Relaxed structures from a DFT study of a free-standing 3.06 nm thick (001) film of NiSi (Pnma); 44 atomic layers, both faces Si-terminated and cut 0.59 Å above the next Ni layer

They can include metastable forms, forms that only their symmetry keeps from distorting, and reference structures, such as a clean host or a free molecule. Many lattices were held, and may come from another functional.

A film (22 Ni and 22 Si atoms), relaxed in PBEsol:
44
Lattice="3.3378 0 0 0 5.1166 0 0 0 44.7" pbc="T T F"
Si 2.503 3.517 7.81
Ni 0.834 5.008 8.24
Ni 0.834 2.497 8.885
Si 2.503 0.926 9.372
Si 0.834 4.186 10.386
Ni 2.503 2.601 10.933
Ni 2.503 0.052 11.623
Si 0.834 1.643 12.182
Si 2.503 3.478 13.13
Ni 0.834 5.073 13.7
Ni 0.834 2.515 14.389
Si 2.503 0.92 14.952
Si 0.834 4.203 15.898
Ni 2.503 2.609 16.466
Ni 2.503 0.049 17.16
Si 0.834 1.643 17.721
Si 2.503 3.477 18.669
Ni 0.834 5.072 19.233
Ni 0.834 2.514 19.929
Si 2.503 0.922 20.49
Si 0.834 4.203 21.437
Ni 2.503 2.608 22.004
Ni 2.503 0.05 22.696
Si 0.834 1.645 23.263
Si 2.503 3.481 24.21
Ni 0.834 5.072 24.771
Ni 0.834 2.514 25.467
Si 2.503 0.919 26.031
Si 0.834 4.201 26.979
Ni 2.503 2.607 27.54
Ni 2.503 0.05 28.234
Si 0.834 1.645 28.802
Si 2.503 3.478 29.748
Ni 0.834 5.073 30.311
Ni 0.834 2.515 31
Si 2.503 0.92 31.57
Si 0.834 4.201 32.518
Ni 2.503 2.611 33.077
Ni 2.503 0.043 33.767
Si 0.834 1.628 34.314
Si 2.503 3.485 35.328
Ni 0.834 5.055 35.815
Ni 0.834 2.45 36.46
Si 2.503 0.959 36.89

A film (22 Ni and 22 Si atoms), relaxed in r2SCAN:
44
Lattice="3.3378 0 0 0 5.1166 0 0 0 44.7" pbc="T T F"
Si 2.503 3.518 7.702
Ni 0.834 5.008 8.167
Ni 0.834 2.507 8.798
Si 2.503 0.933 9.295
Si 0.834 4.186 10.302
Ni 2.503 2.593 10.881
Ni 2.503 0.045 11.55
Si 0.834 1.644 12.14
Si 2.503 3.478 13.066
Ni 0.834 5.082 13.663
Ni 0.834 2.522 14.341
Si 2.503 0.92 14.928
Si 0.834 4.205 15.853
Ni 2.503 2.6 16.448
Ni 2.503 0.041 17.127
Si 0.834 1.644 17.716
Si 2.503 3.475 18.643
Ni 0.834 5.077 19.227
Ni 0.834 2.519 19.914
Si 2.503 0.917 20.496
Si 0.834 4.203 21.422
Ni 2.503 2.6 22.01
Ni 2.503 0.042 22.69
Si 0.834 1.645 23.278
Si 2.503 3.475 24.204
Ni 0.834 5.077 24.786
Ni 0.834 2.519 25.473
Si 2.503 0.917 26.057
Si 0.834 4.202 26.984
Ni 2.503 2.599 27.573
Ni 2.503 0.042 28.252
Si 0.834 1.647 28.847
Si 2.503 3.478 29.772
Ni 0.834 5.08 30.359
Ni 0.834 2.523 31.037
Si 2.503 0.92 31.634
Si 0.834 4.202 32.56
Ni 2.503 2.603 33.15
Ni 2.503 0.035 33.819
Si 0.834 1.628 34.398
Si 2.503 3.491 35.405
Ni 0.834 5.065 35.902
Ni 0.834 2.449 36.533
Si 2.503 0.96 36.998
